Relaxed structures from a DFT study of Ge on Ga's site at the coherent twin boundary on (111) in GaAs (F-43m); a rotation twin

They can include metastable forms, forms that only their symmetry keeps from distorting, and reference structures, such as a clean host or a free molecule. Many lattices were held, and may come from another functional. Learned potentials proposed many of the starting structures, and made any amorphous part.

A periodic cell with the fault and a point defect at one site (120 As, 119 Ga and 1 Ge atoms, charge +1), relaxed in r2SCAN:
240
Lattice="12.0318 -6.9465 0 0 13.8931 0 0 0 32.7749" pbc="T T T"
As 6.016 -3.473 2.437
As 10.026 -3.473 2.436
As 0 0 2.437
As 4.012 0 2.436
As 8.022 0 2.442
As 2.007 3.474 2.436
As 6.017 3.474 2.439
As 10.027 3.472 2.437
As 0 6.946 2.438
As 4.011 6.947 2.442
As 8.021 6.947 2.437
As 2.006 10.419 2.436
Ga 8.021 -4.63 3.249
Ga 2.007 -1.158 3.246
Ga 0.001 2.317 3.246
Ga 4.012 2.316 3.249
Ga 10.027 5.789 3.247
Ga 0.001 9.262 3.249
Ga 6.016 -1.158 3.253
Ga 10.028 -1.158 3.253
Ga 8.022 2.317 3.253
Ga 2.005 5.788 3.253
Ga 6.018 5.789 3.253
Ga 4.011 9.264 3.253
As 8.019 -4.63 5.708
As 2.006 -1.158 5.706
As 6.014 -1.158 5.712
As 10.028 -1.159 5.713
As 0 2.316 5.706
As 4.013 2.317 5.708
As 8.022 2.317 5.713
As 2.005 5.787 5.713
As 6.018 5.789 5.713
As 10.026 5.789 5.706
As 0 9.259 5.708
As 4.01 9.264 5.713
Ga 10.027 -5.788 6.517
Ga 4.008 -2.313 6.533
Ga 8.02 -2.315 6.528
Ga 2.007 1.159 6.517
Ga 6.017 1.159 6.528
Ga 10.027 1.157 6.528
Ga 0.001 4.628 6.533
Ga 4.012 4.632 6.528
Ga 8.025 4.633 6.533
Ga 2.006 8.103 6.528
Ga 6.015 8.105 6.528
Ga 0.001 11.577 6.517
As 10.017 -5.784 8.995
As 4.006 -2.313 9.014
As 8.017 -2.314 9.002
As 2.014 1.163 8.994
As 6.019 1.16 9.003
As 10.026 1.153 9.003
As 0 4.626 9.014
As 4.015 4.633 9.003
As 8.025 4.633 9.014
As 2.005 8.099 9.003
As 6.012 8.106 9.003
As 0 11.567 8.994
Ga 8.012 -4.626 9.818
Ga 6.014 -1.154 9.823
Ga 10.022 -1.162 9.823
Ga 1.99 -1.15 9.795
Ga -0.001 2.298 9.794
Ga 4.019 2.32 9.818
Ga 8.025 2.314 9.823
Ga 2.008 5.784 9.823
Ga 6.017 5.793 9.823
Ga 10.041 5.797 9.794
Ga -0.001 9.251 9.818
Ga 4.005 9.26 9.823
As 8.009 -4.624 12.275
As 6.007 -1.155 12.279
As 10.027 -1.166 12.279
As -0.001 2.319 12.279
As 4.023 2.323 12.275
As 8.028 2.321 12.28
As 2.004 5.78 12.279
As 6.024 5.791 12.28
As 10.023 5.786 12.279
As 0 9.247 12.275
As 4.005 9.267 12.279
As 2.008 12.732 12.279
Ga 6.005 -3.468 13.11
Ga 9.996 -3.474 13.121
Ge 0 -0.001 13.103
Ga 4.024 0.025 13.121
Ga 8.02 -0.001 13.107
Ga 10.042 3.447 13.121
Ga 2.034 3.472 13.12
Ga 6.026 3.479 13.111
Ga 0 6.933 13.11
Ga 4.01 6.946 13.108
Ga 8.006 6.972 13.121
Ga 1.99 10.393 13.121
As 6.015 -3.474 15.561
As 10.024 -3.464 15.565
As 0 -0.001 15.561
As 4.019 -0.004 15.565
As 8.02 0 15.559
As 2.007 3.483 15.565
As 6.016 3.473 15.561
As 10.019 3.465 15.566
As 0 6.946 15.561
As 4.01 6.946 15.559
As 8.011 6.943 15.566
As 2.012 10.413 15.565
Ga 9.998 -5.773 16.376
Ga 4.015 -2.319 16.39
Ga 8.013 -2.311 16.388
Ga 10.025 1.147 16.388
Ga 2.033 1.174 16.376
Ga 6.023 1.161 16.388
Ga -0.001 4.636 16.39
Ga 4.018 4.635 16.388
Ga 8.016 4.627 16.39
Ga 2.005 8.094 16.388
Ga 6.007 8.108 16.388
Ga -0.001 11.544 16.376
As 10.032 -5.793 18.826
As 4.011 -2.317 18.837
As 8.021 -2.314 18.836
As 1.998 1.153 18.827
As 6.016 1.157 18.836
As 10.025 1.157 18.836
As 0 4.632 18.837
As 4.01 4.631 18.836
As 8.019 4.629 18.838
As 2.006 8.104 18.836
As 6.015 8.103 18.836
As -0.001 11.584 18.826
Ga 8.021 -4.632 19.65
Ga 12.03 -4.629 19.654
Ga 6.016 -1.158 19.658
Ga 10.026 -1.157 19.658
Ga 4.008 2.314 19.65
Ga 8.02 2.314 19.659
Ga 2.005 5.789 19.658
Ga 6.014 5.788 19.659
Ga 10.023 5.787 19.655
Ga -0.001 9.262 19.65
Ga 4.011 9.261 19.658
Ga 2.007 12.733 19.654
As 8.023 -4.633 22.101
As 12.031 -4.632 22.103
As 2.003 -1.158 22.103
As 6.015 -1.158 22.106
As 10.026 -1.157 22.106
As 4.007 2.313 22.101
As 8.02 2.315 22.107
As 2.005 5.788 22.106
As 6.015 5.788 22.107
As 10.026 5.789 22.103
As -0.001 9.265 22.101
As 4.01 9.261 22.106
Ga 6.017 -3.474 22.927
Ga 10.026 -3.474 22.929
Ga -0.001 -0.001 22.929
Ga 4.009 -0.001 22.929
Ga 8.02 0 22.932
Ga 2.003 3.472 22.93
Ga 6.013 3.471 22.928
Ga 10.026 3.473 22.93
Ga -0.001 6.948 22.928
Ga 4.009 6.946 22.932
Ga 8.02 6.946 22.93
Ga 2.004 10.419 22.929
As 6.016 -3.474 25.393
As 10.026 -3.473 25.395
As 0 0 25.394
As 4.01 0 25.395
As 8.021 0 25.396
As 2.005 3.473 25.395
As 6.015 3.473 25.394
As 10.027 3.474 25.395
As 0 6.947 25.394
As 4.011 6.946 25.396
As 8.021 6.947 25.395
As 2.005 10.42 25.395
Ga 8.021 -4.631 26.215
Ga 2.005 -1.158 26.214
Ga 6.016 -1.158 26.214
Ga 10.027 -1.157 26.214
Ga 0 2.316 26.215
Ga 4.011 2.315 26.215
Ga 8.021 2.316 26.215
Ga 2.005 5.789 26.214
Ga 6.016 5.788 26.215
Ga 10.027 5.789 26.215
Ga 0 9.262 26.215
Ga 4.011 9.263 26.214
As 8.021 -4.631 28.668
As 2.005 -1.158 28.667
As 6.016 -1.158 28.667
As 10.026 -1.158 28.667
As 0 2.315 28.667
As 4.011 2.316 28.668
As 8.021 2.316 28.667
As 2.005 5.788 28.667
As 6.016 5.789 28.667
As 10.026 5.789 28.667
As 0 9.262 28.668
As 4.01 9.262 28.667
Ga 10.027 -5.788 29.483
Ga 4.011 -2.315 29.482
Ga 8.021 -2.315 29.483
Ga 2.005 1.158 29.483
Ga 6.017 1.158 29.483
Ga 10.027 1.157 29.483
Ga 0 4.631 29.483
Ga 4.011 4.632 29.483
Ga 8.021 4.631 29.483
Ga 2.006 8.104 29.483
Ga 6.016 8.105 29.483
Ga 0 11.578 29.483
As 10.026 -5.789 31.939
As 4.011 -2.315 31.939
As 8.021 -2.315 31.94
As 2.006 1.158 31.939
As 6.017 1.158 31.94
As 10.026 1.157 31.94
As 0 4.631 31.939
As 4.011 4.632 31.94
As 8.021 4.631 31.94
As 2.006 8.104 31.94
As 6.015 8.104 31.94
As 0 11.577 31.939
Ga 6.016 -3.473 32.753
Ga 10.027 -3.473 32.753
Ga 0.001 0 32.753
Ga 4.012 0 32.753
Ga 8.022 0 32.757
Ga 2.006 3.474 32.753
Ga 6.017 3.474 32.754
Ga 10.027 3.473 32.754
Ga 0.001 6.946 32.754
Ga 4.011 6.947 32.757
Ga 8.021 6.947 32.754
Ga 2.006 10.42 32.753

A periodic cell with the fault and a point defect at one site (120 As, 119 Ga and 1 Ge atoms, charge +1), relaxed in r2SCAN:
240
Lattice="12.0318 -6.9465 0 0 13.8931 0 0 0 32.7749" pbc="T T T"
Ga 10.042 -3.447 0.007
Ga 4.026 -0.027 0.007
Ga 1.99 3.499 0.007
Ga 9.997 3.474 0.007
Ga 8.007 6.92 0.007
Ga 2.036 10.42 0.007
As 6.017 -3.474 2.446
As 0.001 0 2.448
As 8.022 0 2.445
As 6.016 3.473 2.446
As 0.001 6.948 2.446
As 4.011 6.946 2.445
As 10.02 -3.466 2.451
As 4.022 0.002 2.451
As 2.013 3.48 2.452
As 10.025 3.464 2.451
As 8.012 6.949 2.451
As 2.009 10.41 2.451
Ga 8.018 -4.628 3.275
Ga 2.035 -1.174 3.262
Ga 6.026 -1.162 3.274
Ga 10.027 -1.148 3.274
Ga 0.001 2.348 3.262
Ga 4.016 2.318 3.275
Ga 8.014 2.311 3.274
Ga 2.007 5.798 3.274
Ga 6.008 5.784 3.274
Ga 9.999 5.773 3.262
Ga 0.001 9.257 3.275
Ga 4.02 9.257 3.274
As 8.02 -4.63 5.721
As 2 -1.154 5.711
As 6.018 -1.157 5.72
As 10.026 -1.157 5.72
As 0.001 2.308 5.711
As 4.013 2.316 5.721
As 8.022 2.315 5.72
As 2.007 5.789 5.72
As 6.015 5.789 5.72
As 10.033 5.792 5.711
As 0.001 9.261 5.721
As 4.011 9.261 5.72
Ga 10.025 -5.787 6.544
Ga 4.011 -2.315 6.54
Ga 8.022 -2.315 6.548
Ga 2.009 1.159 6.544
Ga 6.018 1.158 6.548
Ga 10.027 1.158 6.548
Ga 0.001 4.63 6.54
Ga 4.012 4.632 6.548
Ga 8.023 4.632 6.54
Ga 2.006 8.104 6.548
Ga 6.016 8.105 6.548
Ga 0.001 11.575 6.545
As 10.028 -5.789 9.007
As 4.009 -2.314 9.005
As 8.021 -2.316 9.01
As 2.005 1.157 9.007
As 6.016 1.158 9.011
As 10.027 1.158 9.011
As 0 4.629 9.004
As 4.011 4.631 9.01
As 8.023 4.632 9.005
As 2.005 8.104 9.011
As 6.016 8.105 9.01
As 0.001 11.579 9.008
Ga 8.021 -4.631 9.83
Ga 2.005 -1.158 9.83
Ga 6.015 -1.158 9.83
Ga 10.027 -1.159 9.83
Ga 0 2.315 9.83
Ga 4.01 2.315 9.831
Ga 8.022 2.317 9.83
Ga 2.004 5.788 9.83
Ga 6.017 5.789 9.83
Ga 10.027 5.789 9.83
Ga 0 9.263 9.831
Ga 4.01 9.263 9.83
As 8.022 -4.631 12.281
As 2.006 -1.157 12.281
As 6.016 -1.158 12.281
As 10.027 -1.157 12.281
As 0 2.316 12.28
As 4.01 2.315 12.281
As 8.021 2.317 12.281
As 2.005 5.789 12.281
As 6.016 5.789 12.281
As 10.027 5.789 12.28
As 0 9.264 12.281
As 4.011 9.263 12.281
Ga 6.016 -3.473 13.099
Ga 10.027 -3.473 13.099
Ga 0 0 13.098
Ga 4.011 0 13.099
Ga 8.021 0 13.098
Ga 2.005 3.474 13.099
Ga 6.015 3.473 13.099
Ga 10.026 3.474 13.099
Ga 0 6.948 13.098
Ga 4.01 6.947 13.097
Ga 8.021 6.946 13.099
Ga 2.005 10.42 13.099
As 6.016 -3.473 15.553
As 10.027 -3.473 15.553
As 0 0.001 15.552
As 4.01 0 15.554
As 8.021 0.001 15.552
As 2.005 3.474 15.553
As 6.015 3.474 15.553
As 10.026 3.474 15.553
As 0 6.947 15.553
As 4.01 6.947 15.552
As 8.021 6.947 15.553
As 2.005 10.421 15.553
Ga 10.026 -5.789 16.369
Ga 4.01 -2.315 16.37
Ga 8.021 -2.315 16.37
Ga 2.004 1.158 16.369
Ga 6.016 1.158 16.37
Ga 10.026 1.158 16.37
Ga -0.001 4.632 16.369
Ga 4.01 4.632 16.37
Ga 8.02 4.631 16.37
Ga 2.005 8.105 16.37
Ga 6.015 8.105 16.37
Ga -0.001 11.578 16.369
As 10.026 -5.788 18.826
As 4.01 -2.315 18.826
As 8.021 -2.315 18.826
As 2.005 1.158 18.826
As 6.016 1.158 18.826
As 10.026 1.158 18.826
As 0 4.632 18.826
As 4.01 4.632 18.826
As 8.02 4.631 18.826
As 2.005 8.105 18.826
As 6.015 8.104 18.826
As 0 11.578 18.826
Ga 8.02 -4.631 19.64
Ga 2.005 -1.158 19.64
Ga 6.015 -1.158 19.641
Ga 10.026 -1.157 19.641
Ga -0.001 2.316 19.639
Ga 4.01 2.316 19.64
Ga 8.02 2.316 19.641
Ga 2.004 5.789 19.641
Ga 6.015 5.788 19.641
Ga 10.026 5.789 19.64
Ga -0.001 9.262 19.64
Ga 4.01 9.263 19.641
As 8.021 -4.631 22.097
As 2.006 -1.158 22.097
As 6.016 -1.159 22.099
As 10.027 -1.157 22.099
As 0 2.316 22.097
As 4.01 2.315 22.097
As 8.02 2.316 22.099
As 2.004 5.789 22.099
As 6.015 5.788 22.099
As 10.025 5.788 22.097
As 0 9.262 22.097
As 4.011 9.262 22.099
Ga 6.017 -3.475 22.918
Ga 10.025 -3.473 22.915
Ga -0.001 0 22.912
Ga 4.01 0 22.915
Ga 8.021 0 22.917
Ga 2.005 3.473 22.915
Ga 6.014 3.472 22.919
Ga 10.026 3.472 22.916
Ga -0.001 6.948 22.918
Ga 4.01 6.946 22.917
Ga 8.02 6.946 22.916
Ga 2.005 10.419 22.916
As 6.02 -3.476 25.394
As 10.026 -3.471 25.39
As 0 0 25.386
As 4.014 -0.001 25.39
As 8.022 0 25.39
As 2.006 3.475 25.389
As 6.012 3.471 25.394
As 10.025 3.471 25.39
As 4.011 6.946 25.39
As 8.019 6.946 25.39
As 0 6.951 25.394
As 2.007 10.418 25.39
Ga 8.027 -4.634 26.209
Ga 2.007 -1.158 26.194
Ga 6.019 -1.16 26.205
Ga 10.028 -1.155 26.205
Ga 0.001 2.317 26.194
Ga 4.006 2.313 26.209
Ga 8.019 2.314 26.205
Ga 2.005 5.791 26.205
Ga 6.014 5.787 26.205
Ga 10.026 5.788 26.194
Ga 0.001 9.268 26.209
Ga 4.014 9.261 26.205
As 8.025 -4.634 28.675
As 2.015 -1.164 28.656
As 6.02 -1.16 28.664
As 10.027 -1.154 28.664
As 0 2.325 28.656
As 4.007 2.313 28.675
As 8.018 2.313 28.664
As 2.005 5.792 28.664
As 6.012 5.786 28.664
As 10.017 5.783 28.656
As 0 9.266 28.675
As 4.014 9.259 28.664
Ga 10.041 -5.798 29.453
Ga 4.02 -2.321 29.476
Ga 8.027 -2.315 29.482
Ga 1.991 1.149 29.453
Ga 6.015 1.153 29.482
Ga 10.024 1.161 29.482
Ga 0 4.641 29.476
Ga 4.006 4.632 29.482
Ga 8.013 4.626 29.476
Ga 2.009 8.107 29.481
Ga 6.018 8.099 29.481
Ga 0 11.595 29.453
As 10.023 -5.787 31.94
As 4.024 -2.323 31.935
As 8.028 -2.321 31.94
As 2.009 1.159 31.94
As 6.008 1.154 31.94
As 10.029 1.166 31.94
As 0 4.645 31.935
As 4.004 4.624 31.94
As 8.009 4.624 31.935
As 2.004 8.112 31.94
As 6.023 8.101 31.939
As 0.001 11.574 31.94
Ga 6.028 -3.48 32.771
Ge 0.001 0 32.765
Ga 8.023 0 32.769
Ga 6.006 3.466 32.771
Ga 4.011 6.946 32.768
Ga 0.001 6.959 32.771
